Relaxed structures from a DFT study of a C dangling bond (backed by three Si) near the interface of nitrided SiO2 on the polar faces of 4H-SiC

They can include metastable forms and reference structures, such as a clean host or a free molecule. Learned potentials proposed many of the starting structures, and made any amorphous part.

A reaction's end (C83H4N13O62Si122, net moment 1 μB), relaxed in r2SCAN:
284
Lattice="11.0972 0 0 -0.4268 11.089 0 -0.4669 -0.38 26.8402" pbc="T T T"
C 7.975 0.698 0.55
C 2.02 2.06 0.707
C 3.288 7.304 0.713
C 0.204 7.944 0.696
C 10.115 2.924 0.812
C 6.323 6.518 0.764
N 4.993 1.377 0.929
N 8.362 8.785 0.895
N 5.395 9.565 0.877
N 2.438 10.248 0.945
N 10.532 10.969 0.903
N 7.081 3.608 0.977
N 4.178 4.287 0.975
C 1.172 5.063 1.048
N 9.228 5.826 1.023
Si 9.715 1.127 1.32
Si 5.02 7.857 1.307
Si 1.983 8.552 1.347
Si 10.036 9.286 1.298
Si 7.093 10.007 1.262
Si 1.566 0.324 1.362
Si 6.669 1.901 1.356
Si 3.746 2.59 1.367
Si 0.744 3.315 1.436
Si 8.763 4.134 1.439
Si 5.828 4.778 1.441
Si 2.932 5.52 1.425
Si 8.031 7.077 1.415
Si 4.127 10.758 1.368
Si -0.192 6.261 1.49
C 9.671 1.13 3.224
C 6.698 1.857 3.248
C 4.985 7.776 3.216
C 1.982 8.498 3.241
C 10.114 9.239 3.216
C 7.117 10.029 3.194
C 1.566 0.378 3.254
C 3.7 2.593 3.263
C 0.732 3.324 3.312
C 8.819 4.087 3.306
C 5.844 4.829 3.308
C 2.872 5.568 3.304
C -0.141 6.296 3.344
C 7.965 7.059 3.29
C 4.13 10.734 3.256
Si 6.265 0.141 3.885
Si 3.275 0.871 3.897
Si 0.287 1.597 3.897
Si 8.395 2.352 3.897
Si 5.415 3.09 3.904
Si 2.441 3.829 3.919
Si 10.534 4.561 3.933
Si 7.545 5.329 3.929
Si 4.574 6.065 3.915
Si 1.577 6.788 3.918
Si 9.672 7.544 3.922
Si 6.688 8.3 3.874
Si 3.699 9.008 3.875
Si 0.71 9.739 3.88
Si 8.825 10.486 3.854
C 6.265 0.139 5.787
C 3.279 0.875 5.792
C 0.289 1.605 5.788
C 8.401 2.352 5.79
C 5.421 3.094 5.794
C 2.437 3.835 5.803
C 10.538 4.569 5.811
C 7.547 5.325 5.81
C 4.57 6.064 5.802
C 1.577 6.792 5.807
C 9.675 7.541 5.806
C 6.684 8.284 5.781
C 3.7 9.006 5.782
C 0.716 9.737 5.779
C 8.825 10.48 5.761
Si 1.571 0.371 6.405
Si 9.678 1.11 6.401
Si 6.696 1.861 6.421
Si 3.717 2.602 6.416
Si 0.725 3.335 6.414
Si 8.822 4.085 6.414
Si 5.842 4.824 6.428
Si 2.866 5.564 6.422
Si -0.139 6.305 6.418
Si 7.967 7.051 6.427
Si 4.984 7.786 6.425
Si 1.997 8.515 6.428
Si 10.107 9.261 6.419
Si 7.118 10.001 6.413
Si 4.131 10.731 6.418
C 1.576 0.368 8.286
C 9.68 1.107 8.281
C 6.697 1.865 8.312
C 3.724 2.606 8.295
C 0.727 3.339 8.296
C 8.818 4.091 8.287
C 5.839 4.823 8.316
C 2.869 5.564 8.301
C -0.142 6.311 8.295
C 7.971 7.047 8.319
C 4.983 7.78 8.316
C 1.997 8.514 8.326
C 10.11 9.264 8.313
C 7.118 9.998 8.307
C 4.131 10.73 8.315
Si -0.125 -0.102 8.941
Si 7.977 0.632 8.941
Si 4.989 1.37 8.944
Si 2.026 2.082 8.894
Si 10.085 2.841 8.874
Si 7.122 3.595 8.943
Si 1.155 5.098 8.898
Si 9.259 5.808 8.94
Si 8.403 8.775 8.946
Si 4.135 4.329 8.954
Si 6.263 6.549 8.951
Si 3.279 7.282 8.962
Si 0.283 8.025 8.957
Si 5.411 9.498 8.952
Si 2.421 10.239 8.959
C 10.079 2.84 10.725
C -0.116 -0.092 10.846
C 7.981 0.638 10.838
C 4.985 1.371 10.84
C 2.037 2.073 10.756
C 7.131 3.601 10.838
C 1.158 5.111 10.76
C 9.264 5.805 10.843
C 6.267 6.549 10.847
C 8.407 8.783 10.84
C 4.14 4.332 10.864
C 3.272 7.275 10.87
C 0.272 8.022 10.866
C 5.406 9.488 10.853
C 2.416 10.234 10.871
Si 0.725 3.339 11.163
Si 9.702 1.149 11.445
Si 8.858 4.069 11.448
Si 7.982 7.052 11.446
Si 1.583 0.4 11.509
Si 6.693 1.877 11.45
Si 3.697 2.605 11.472
Si 5.858 4.826 11.488
Si 2.838 5.545 11.499
Si -0.128 6.281 11.497
Si 4.979 7.756 11.501
Si 1.978 8.501 11.494
Si 10.111 9.285 11.482
Si 7.112 10.003 11.463
Si 4.133 10.732 11.469
C 0.728 3.334 12.888
C 9.72 1.176 13.344
C 6.678 1.889 13.32
C 7.992 7.063 13.311
C 7.104 10.014 13.35
C 3.683 2.616 13.382
C 8.895 4.056 13.37
C 5.898 4.837 13.404
C 2.82 5.509 13.438
C 4.963 7.728 13.424
C 1.963 8.493 13.378
C 10.107 9.318 13.391
C 4.131 10.719 13.359
C 1.587 0.423 13.5
C -0.133 6.259 13.454
Si 0.352 1.844 13.911
Si 8.4 2.363 13.937
Si 2.207 3.742 13.903
Si -0.38 4.389 13.915
Si 7.657 5.337 13.937
Si 3.679 8.991 13.935
Si 6.25 0.164 13.956
Si 3.328 0.893 14.017
Si 5.417 3.132 14.001
Si 9.671 7.59 13.966
Si 6.693 8.269 13.982
Si 8.799 10.558 13.952
Si 4.546 5.968 14.068
Si 1.564 6.742 14.089
Si 0.712 9.752 14.075
C 0.73 3.305 15.209
H 6.705 8.262 15.463
O 3.634 0.973 15.643
O 8.384 2.193 15.578
O 7.948 5.463 15.552
O 3.487 8.958 15.558
O 8.552 10.739 15.588
N 6.297 0.411 15.701
O 4.549 5.684 15.71
N 9.499 7.79 15.678
N 5.372 3.107 15.763
N 0.732 9.444 15.823
N 1.636 6.814 15.867
Si 7.92 0.753 16.202
Si 5.053 1.467 16.305
H 0.715 3.279 16.299
Si 2.132 8.459 16.3
Si 8.985 6.333 16.441
Si 5.016 4.501 16.745
O 10.36 5.458 16.7
Si -0.625 8.791 16.703
Si 0.612 6.272 17.175
O 6.135 5.175 17.718
O 0.029 7.699 17.726
O 7.924 0.854 17.78
O 8.23 6.78 17.769
O 2.594 8.463 17.825
O 9.763 9.709 17.831
O 4.904 1.515 17.922
O 3.929 3.938 17.854
Si 6.883 6.346 18.538
O 1.167 5.678 18.599
O 5.964 7.671 18.709
O 0.297 0.662 18.831
Si 4.013 2.597 18.774
O 2.525 2.019 19.006
Si 10.025 10.481 19.222
Si 7.637 0.378 19.287
O 6.043 10.336 19.346
Si 2.478 8.883 19.365
O 2.101 10.455 19.401
Si 1.729 0.763 19.592
O 9.019 -0.242 19.806
Si 5.545 8.834 19.76
O 7.443 5.792 19.943
Si 0.676 6.413 20.003
O 3.954 8.781 20.004
O 7.446 1.741 20.131
O 10.135 6.244 20.088
O 1.428 7.87 20.08
O 4.672 2.801 20.228
O -0.363 9.811 20.556
Si 8.825 5.518 20.745
O 8.98 3.89 20.853
O 1.4 0.879 21.189
O 6.229 8.432 21.162
Si 7.981 2.701 21.334
O 1.179 5.697 21.361
Si 5.212 2.579 21.732
Si 0.218 10.665 21.831
O 6.615 3.372 21.905
O 5.529 1.028 22.118
O 8.601 6.122 22.218
O 7.615 10.395 22.172
O 8.708 1.812 22.482
Si 6.621 9.18 22.523
O 10.542 -0.007 22.805
O 4.109 3.037 22.795
O 1.292 9.897 22.774
Si 8.989 0.302 23.009
Si 1.327 5.745 22.96
O 1.94 4.307 23.322
O 5.333 9.791 23.28
Si 5.309 0.23 23.513
Si 7.764 6.58 23.502
O 2.34 6.899 23.464
O 7.35 8.129 23.465
O 6.443 5.659 23.687
O -0.055 6.014 23.749
O 3.738 0.25 23.802
Si 3.228 3.628 23.992
Si 2.07 10.372 24.122
O 8.621 0.003 24.576
O 4.622 7.305 24.623
O 6.14 0.87 24.772
O 4.189 4.683 24.763
Si 5.309 5.846 24.814
O 8.69 6.515 24.804
Si 3.034 7.543 24.763
O 2.641 9.085 24.887
O 2.644 2.525 25.026
O 1.536 0.127 25.106
Si 10.171 6.011 25.112
O -0.056 2.143 25.208
O 8.271 2.359 25.351
Si 7.597 0.859 25.513
O 9.984 4.451 25.535
H 1.244 4.456 25.569
Si 1.432 1.647 25.665
H 1.639 5.06 25.731
Si 9.735 2.889 25.839
O 2.59 6.778 26.128
O -0.253 7.119 26.129
O 6.111 5.873 26.213

A reaction's end (C83H4N13O62Si122, net moment 1 μB), relaxed in r2SCAN:
284
Lattice="11.0972 0 0 -0.4268 11.089 0 -0.4669 -0.38 26.8402" pbc="T T T"
C 7.974 0.698 0.549
C 2.02 2.059 0.706
C 3.288 7.304 0.712
C 0.204 7.944 0.694
C 10.114 2.923 0.811
C 6.323 6.518 0.763
N 4.993 1.377 0.928
N 8.362 8.784 0.894
N 5.394 9.565 0.876
N 2.438 10.247 0.944
N 10.532 10.968 0.902
N 7.081 3.608 0.975
N 4.177 4.286 0.974
C 1.172 5.062 1.047
N 9.228 5.825 1.022
Si 9.714 1.127 1.319
Si 5.02 7.857 1.306
Si 1.982 8.551 1.346
Si 10.035 9.286 1.296
Si 7.092 10.007 1.261
Si 1.566 0.324 1.361
Si 6.669 1.901 1.355
Si 3.745 2.589 1.366
Si 0.744 3.315 1.435
Si 8.763 4.133 1.438
Si 5.828 4.778 1.44
Si 2.931 5.519 1.424
Si 8.03 7.077 1.414
Si 4.127 10.757 1.367
Si -0.192 6.26 1.489
C 9.67 1.129 3.223
C 6.698 1.856 3.247
C 4.985 7.775 3.215
C 1.981 8.498 3.24
C 10.113 9.238 3.215
C 7.117 10.028 3.193
C 1.566 0.378 3.253
C 3.7 2.592 3.262
C 0.731 3.324 3.311
C 8.819 4.086 3.305
C 5.843 4.828 3.307
C 2.872 5.567 3.303
C -0.142 6.295 3.343
C 7.965 7.059 3.289
C 4.13 10.733 3.255
Si 6.265 0.14 3.884
Si 3.275 0.87 3.896
Si 0.286 1.597 3.896
Si 8.395 2.351 3.896
Si 5.414 3.09 3.903
Si 2.441 3.829 3.918
Si 10.534 4.561 3.932
Si 7.545 5.328 3.928
Si 4.574 6.064 3.914
Si 1.576 6.788 3.917
Si 9.671 7.544 3.921
Si 6.688 8.299 3.873
Si 3.698 9.007 3.874
Si 0.709 9.738 3.879
Si 8.825 10.485 3.853
C 6.265 0.138 5.786
C 3.279 0.874 5.791
C 0.289 1.605 5.787
C 8.401 2.351 5.789
C 5.421 3.094 5.793
C 2.437 3.835 5.802
C 10.537 4.569 5.81
C 7.547 5.325 5.809
C 4.57 6.064 5.801
C 1.577 6.791 5.806
C 9.675 7.54 5.805
C 6.684 8.284 5.78
C 3.7 9.005 5.781
C 0.715 9.737 5.778
C 8.825 10.48 5.76
Si 1.571 0.37 6.404
Si 9.678 1.11 6.4
Si 6.696 1.86 6.42
Si 3.717 2.601 6.415
Si 0.725 3.335 6.413
Si 8.822 4.084 6.413
Si 5.842 4.824 6.426
Si 2.865 5.564 6.421
Si -0.139 6.305 6.417
Si 7.967 7.051 6.426
Si 4.984 7.785 6.423
Si 1.997 8.514 6.427
Si 10.106 9.26 6.418
Si 7.118 10 6.412
Si 4.13 10.731 6.417
C 1.575 0.367 8.285
C 9.68 1.107 8.28
C 6.697 1.865 8.311
C 3.724 2.606 8.294
C 0.727 3.339 8.295
C 8.818 4.091 8.286
C 5.839 4.823 8.316
C 2.869 5.564 8.3
C -0.143 6.311 8.294
C 7.971 7.047 8.318
C 4.983 7.78 8.315
C 1.996 8.514 8.326
C 10.11 9.263 8.312
C 7.117 9.997 8.306
C 4.13 10.73 8.314
Si -0.126 -0.102 8.94
Si 7.977 0.632 8.94
Si 4.988 1.369 8.944
Si 2.025 2.082 8.893
Si 10.085 2.841 8.873
Si 7.122 3.595 8.942
Si 1.155 5.098 8.897
Si 9.258 5.807 8.939
Si 8.403 8.775 8.945
Si 4.135 4.329 8.953
Si 6.262 6.549 8.95
Si 3.279 7.282 8.961
Si 0.283 8.024 8.956
Si 5.411 9.498 8.951
Si 2.421 10.238 8.959
C 10.079 2.84 10.723
C -0.117 -0.093 10.845
C 7.98 0.637 10.837
C 4.985 1.371 10.839
C 2.037 2.073 10.755
C 7.13 3.601 10.837
C 1.157 5.11 10.759
C 9.264 5.805 10.842
C 6.267 6.548 10.846
C 8.406 8.783 10.839
C 4.139 4.332 10.863
C 3.272 7.274 10.869
C 0.272 8.022 10.865
C 5.406 9.488 10.852
C 2.416 10.234 10.87
Si 0.724 3.339 11.162
Si 9.702 1.148 11.444
Si 6.692 1.877 11.449
Si 8.858 4.068 11.447
Si 7.982 7.052 11.445
Si 1.582 0.4 11.508
Si 3.697 2.604 11.47
Si 5.857 4.826 11.487
Si 2.838 5.544 11.498
Si -0.128 6.281 11.496
Si 4.978 7.755 11.5
Si 1.977 8.5 11.493
Si 10.111 9.285 11.481
Si 7.112 10.003 11.462
Si 4.133 10.731 11.468
C 0.728 3.334 12.887
C 9.719 1.176 13.343
C 6.678 1.889 13.319
C 7.991 7.063 13.31
C 7.103 10.013 13.349
C 3.682 2.616 13.381
C 8.895 4.055 13.368
C 5.898 4.837 13.403
C 2.819 5.509 13.437
C 4.962 7.728 13.423
C 1.962 8.493 13.377
C 10.106 9.318 13.39
C 4.131 10.719 13.358
C 1.586 0.423 13.499
C -0.133 6.259 13.453
Si 0.352 1.844 13.91
Si 8.4 2.363 13.936
Si 2.207 3.741 13.902
Si -0.38 4.389 13.914
Si 7.656 5.337 13.936
Si 3.679 8.991 13.934
Si 6.249 0.164 13.954
Si 3.328 0.893 14.016
Si 5.417 3.132 14
Si 9.67 7.59 13.964
Si 6.692 8.269 13.981
Si 8.799 10.557 13.951
Si 4.546 5.968 14.067
Si 1.563 6.742 14.089
Si 0.712 9.752 14.074
C 0.729 3.304 15.209
H 6.704 8.262 15.463
O 3.633 0.973 15.642
O 8.383 2.192 15.577
O 7.948 5.463 15.551
O 3.485 8.958 15.558
O 8.551 10.739 15.587
N 6.296 0.411 15.7
O 4.548 5.685 15.709
N 9.498 7.789 15.676
N 5.372 3.107 15.762
N 0.731 9.444 15.822
N 1.636 6.815 15.867
Si 7.919 0.752 16.201
Si 5.053 1.467 16.304
H 0.714 3.279 16.298
Si 2.131 8.46 16.299
Si 8.985 6.332 16.44
Si 5.015 4.501 16.744
O 10.36 5.458 16.699
Si -0.627 8.791 16.702
Si 0.612 6.273 17.175
O 6.135 5.175 17.716
O 0.028 7.7 17.725
O 7.922 0.854 17.779
O 8.231 6.779 17.768
O 2.592 8.468 17.825
O 9.76 9.707 17.831
O 4.903 1.516 17.921
O 3.929 3.939 17.853
Si 6.884 6.345 18.537
O 1.168 5.679 18.598
O 5.965 7.67 18.709
O 0.301 0.658 18.826
Si 4.014 2.597 18.774
O 2.525 2.02 19.006
Si 10.025 10.481 19.22
Si 7.638 0.379 19.287
O 6.046 10.335 19.347
Si 2.479 8.884 19.366
O 2.105 10.456 19.408
Si 1.73 0.764 19.591
O 9.022 -0.236 19.805
Si 5.546 8.832 19.76
O 7.444 5.79 19.941
Si 0.677 6.413 20.002
O 3.955 8.779 20.002
O 7.445 1.742 20.13
O 10.136 6.243 20.089
O 1.429 7.87 20.079
O 4.672 2.803 20.227
O -0.363 9.811 20.554
Si 8.826 5.518 20.744
O 8.981 3.89 20.855
O 1.394 0.882 21.187
O 6.228 8.43 21.162
Si 7.981 2.701 21.334
O 1.18 5.698 21.361
Si 5.212 2.58 21.732
Si 0.217 10.665 21.83
O 6.615 3.373 21.906
O 5.529 1.029 22.117
O 8.599 6.125 22.216
O 7.614 10.394 22.17
O 8.707 1.81 22.481
Si 6.619 9.179 22.523
O 10.54 -0.009 22.804
O 4.109 3.038 22.794
O 1.292 9.899 22.771
Si 8.987 0.301 23.008
Si 1.326 5.744 22.96
O 1.939 4.305 23.32
O 5.332 9.792 23.278
Si 5.308 0.232 23.512
Si 7.764 6.581 23.501
O 2.339 6.897 23.464
O 7.349 8.129 23.466
O 6.442 5.659 23.686
O -0.056 6.013 23.747
O 3.737 0.251 23.802
Si 3.227 3.628 23.992
Si 2.069 10.373 24.119
O 8.619 0.002 24.575
O 4.622 7.306 24.621
O 6.139 0.871 24.771
O 4.188 4.684 24.762
Si 5.309 5.847 24.813
O 8.69 6.515 24.804
Si 3.034 7.544 24.762
O 2.639 9.085 24.884
O 2.644 2.526 25.026
O 1.536 0.128 25.104
Si 10.171 6.011 25.111
O -0.056 2.143 25.207
O 8.271 2.358 25.349
Si 7.596 0.859 25.512
O 9.983 4.451 25.534
H 1.248 4.461 25.569
Si 1.432 1.647 25.663
H 1.641 5.067 25.727
Si 9.734 2.889 25.838
O 2.59 6.78 26.127
O -0.252 7.119 26.128
O 6.11 5.874 26.212

A reaction's end (C83H4N13O62Si122, net moment 1 μB), relaxed in r2SCAN:
284
Lattice="11.0972 0 0 -0.4268 11.089 0 -0.4669 -0.38 26.8402" pbc="T T T"
C 7.98 0.699 0.551
C 2.023 2.063 0.714
C 3.288 7.296 0.715
C 0.208 7.944 0.689
C 10.123 2.936 0.807
C 6.333 6.517 0.763
N 5 1.379 0.93
C 1.201 5.059 0.914
N 8.37 8.786 0.893
N 5.401 9.566 0.876
N 2.445 10.25 0.946
N 10.539 10.971 0.902
N 7.088 3.609 0.978
N 4.185 4.288 0.98
N 9.243 5.825 1.019
Si 9.723 1.133 1.316
Si 5.025 7.855 1.3
Si 1.99 8.553 1.343
Si 10.043 9.287 1.297
Si 7.099 10.007 1.262
Si 1.573 0.326 1.364
Si 6.676 1.903 1.357
Si 3.752 2.591 1.368
Si 0.756 3.328 1.439
Si 8.771 4.136 1.439
Si 5.836 4.779 1.443
Si 2.939 5.519 1.445
Si 8.043 7.077 1.411
Si 4.134 10.759 1.368
Si -0.169 6.253 1.482
C 9.679 1.133 3.221
C 6.706 1.857 3.248
C 4.992 7.775 3.213
C 1.988 8.499 3.239
C 10.122 9.239 3.214
C 7.125 10.029 3.193
C 1.574 0.38 3.254
C 3.708 2.593 3.265
C 0.74 3.331 3.305
C 8.827 4.088 3.306
C 5.851 4.83 3.309
C 2.88 5.567 3.31
C -0.126 6.291 3.332
C 7.975 7.059 3.287
C 4.138 10.735 3.256
Si 6.273 0.141 3.884
Si 3.283 0.871 3.897
Si 0.295 1.604 3.893
Si 8.403 2.353 3.896
Si 5.422 3.091 3.905
Si 2.449 3.83 3.922
Si 10.543 4.562 3.931
Si 7.553 5.33 3.929
Si 4.581 6.065 3.917
Si 1.586 6.789 3.918
Si 9.684 7.541 3.915
Si 6.696 8.299 3.87
Si 3.706 9.008 3.873
Si 0.717 9.74 3.879
Si 8.834 10.487 3.851
C 6.272 0.14 5.786
C 3.286 0.875 5.792
C 0.296 1.608 5.785
C 8.409 2.352 5.789
C 5.429 3.095 5.794
C 2.444 3.836 5.805
C 10.545 4.571 5.809
C 7.554 5.326 5.809
C 4.578 6.065 5.803
C 1.584 6.793 5.807
C 9.684 7.54 5.801
C 6.692 8.285 5.778
C 3.707 9.006 5.78
C 0.723 9.738 5.778
C 8.833 10.482 5.759
Si 1.578 0.372 6.404
Si 9.686 1.111 6.399
Si 6.703 1.861 6.421
Si 3.724 2.602 6.417
Si 0.732 3.336 6.414
Si 8.83 4.086 6.412
Si 5.849 4.825 6.427
Si 2.873 5.565 6.422
Si -0.132 6.306 6.417
Si 7.975 7.052 6.424
Si 4.991 7.787 6.424
Si 2.004 8.516 6.427
Si 10.114 9.261 6.416
Si 7.125 10.001 6.411
Si 4.138 10.732 6.417
C 1.582 0.369 8.285
C 9.687 1.108 8.279
C 6.704 1.866 8.311
C 3.73 2.607 8.296
C 0.733 3.34 8.295
C 8.825 4.092 8.286
C 5.846 4.824 8.316
C 2.875 5.566 8.301
C -0.136 6.312 8.294
C 7.978 7.048 8.317
C 4.99 7.781 8.316
C 2.003 8.515 8.326
C 10.116 9.264 8.311
C 7.124 9.998 8.306
C 4.137 10.731 8.315
Si -0.119 -0.101 8.939
Si 7.984 0.633 8.939
Si 4.995 1.37 8.944
Si 2.032 2.083 8.894
Si 10.091 2.842 8.873
Si 7.129 3.596 8.942
Si 1.161 5.099 8.897
Si 9.265 5.809 8.938
Si 6.269 6.55 8.95
Si 8.409 8.776 8.945
Si 4.142 4.33 8.954
Si 3.285 7.283 8.962
Si 0.289 8.026 8.956
Si 5.418 9.499 8.951
Si 2.428 10.24 8.959
C 10.084 2.841 10.724
C -0.111 -0.091 10.845
C 7.986 0.639 10.838
C 4.99 1.372 10.84
C 2.042 2.074 10.756
C 7.136 3.602 10.837
C 1.163 5.112 10.759
C 9.269 5.806 10.841
C 6.273 6.55 10.846
C 8.412 8.784 10.839
C 4.145 4.333 10.863
C 3.277 7.276 10.869
C 0.277 8.023 10.866
C 5.412 9.49 10.852
C 2.422 10.235 10.871
Si 0.73 3.34 11.162
Si 9.707 1.149 11.445
Si 6.698 1.878 11.45
Si 8.864 4.07 11.447
Si 7.987 7.053 11.445
Si 1.588 0.401 11.509
Si 3.702 2.606 11.471
Si 5.863 4.827 11.487
Si 2.843 5.546 11.498
Si -0.123 6.282 11.496
Si 4.984 7.757 11.5
Si 1.983 8.502 11.494
Si 10.116 9.287 11.482
Si 7.117 10.005 11.463
Si 4.138 10.732 11.469
C 0.732 3.335 12.887
C 9.724 1.177 13.344
C 6.683 1.89 13.319
C 7.996 7.065 13.31
C 3.687 2.617 13.381
C 8.9 4.057 13.368
C 5.902 4.838 13.403
C 2.824 5.51 13.437
C 4.967 7.729 13.423
C 1.967 8.494 13.378
C 10.111 9.319 13.392
C 7.109 10.015 13.35
C 4.136 10.72 13.36
C 1.591 0.424 13.5
C -0.129 6.26 13.452
Si 0.357 1.845 13.911
Si 8.405 2.365 13.937
Si 2.212 3.743 13.902
Si -0.375 4.39 13.914
Si 7.66 5.338 13.935
Si 3.683 8.991 13.936
Si 6.254 0.166 13.956
Si 3.333 0.894 14.017
Si 5.421 3.134 14
Si 9.675 7.591 13.965
Si 6.697 8.27 13.982
Si 8.803 10.56 13.953
Si 4.55 5.97 14.065
Si 1.567 6.742 14.089
Si 0.716 9.753 14.076
C 0.734 3.307 15.209
H 6.708 8.263 15.463
O 3.637 0.974 15.643
O 8.388 2.197 15.577
O 7.949 5.465 15.551
O 3.489 8.957 15.56
O 8.555 10.743 15.59
N 6.3 0.414 15.702
O 4.55 5.687 15.708
N 9.501 7.791 15.677
N 5.375 3.109 15.762
N 0.735 9.443 15.825
N 1.636 6.812 15.868
Si 7.924 0.758 16.203
Si 5.056 1.47 16.305
H 0.719 3.281 16.298
Si 2.134 8.456 16.3
Si 8.986 6.334 16.44
Si 5.014 4.503 16.742
O 10.359 5.459 16.701
Si -0.624 8.792 16.704
Si 0.612 6.272 17.177
O 6.131 5.178 17.717
O 0.029 7.699 17.727
O 7.924 0.867 17.782
O 3.924 3.941 17.848
O 8.228 6.784 17.766
O 2.594 8.453 17.826
O 9.762 9.708 17.832
O 4.904 1.52 17.922
Si 6.878 6.354 18.532
O 1.163 5.676 18.602
O 5.957 7.679 18.697
O 0.287 0.665 18.834
Si 4.006 2.599 18.769
O 2.518 2.015 18.994
Si 10.017 10.482 19.224
Si 7.63 0.386 19.287
O 6.034 10.345 19.335
Si 2.473 8.88 19.364
O 2.089 10.45 19.39
Si 1.724 0.761 19.586
Si 5.539 8.841 19.749
O 9.01 -0.242 19.804
O 7.436 5.805 19.94
Si 0.675 6.408 20.007
O 3.95 8.786 20.002
O 7.433 1.743 20.14
O 10.134 6.24 20.1
O 1.426 7.866 20.084
O 4.653 2.807 20.227
O -0.369 9.814 20.558
Si 8.812 5.527 20.748
O 8.955 3.899 20.863
O 6.231 8.443 21.148
O 1.404 0.877 21.186
Si 7.955 2.71 21.343
O 1.185 5.689 21.365
Si 5.176 2.594 21.738
Si 0.211 10.671 21.832
O 6.585 3.378 21.912
O 5.487 1.045 22.133
O 8.58 6.14 22.217
O 7.592 10.421 22.168
O 8.686 1.829 22.494
Si 6.605 9.197 22.51
O 10.528 0.012 22.791
O 4.056 3.065 22.781
O 1.275 9.903 22.786
Si 8.975 0.317 23.008
Si 1.304 5.763 22.966
O 5.307 9.795 23.259
O 1.889 4.322 23.379
Si 5.289 0.231 23.521
Si 7.742 6.605 23.496
O 2.334 6.903 23.464
O 7.337 8.155 23.458
O 6.416 5.691 23.677
O -0.09 6.062 23.723
O 3.723 0.241 23.837
Si 3.204 3.646 24.007
Si 2.048 10.368 24.141
O 8.62 0.004 24.575
O 4.598 7.318 24.662
O 6.136 0.858 24.775
O 4.184 4.692 24.761
Si 5.297 5.861 24.821
O 8.662 6.544 24.804
Si 3.004 7.532 24.784
O 2.594 9.071 24.911
O 2.635 2.546 25.05
O 1.518 0.138 25.114
Si 10.142 6.03 25.094
O -0.062 2.156 25.21
O 8.26 2.357 25.354
H 1.417 4.88 25.442
Si 7.594 0.855 25.515
O 9.946 4.459 25.479
Si 1.421 1.657 25.674
Si 9.723 2.9 25.828
O 2.558 6.739 26.135
O -0.27 7.125 26.12
O 6.114 5.867 26.211
H 0.805 4.69 26.641
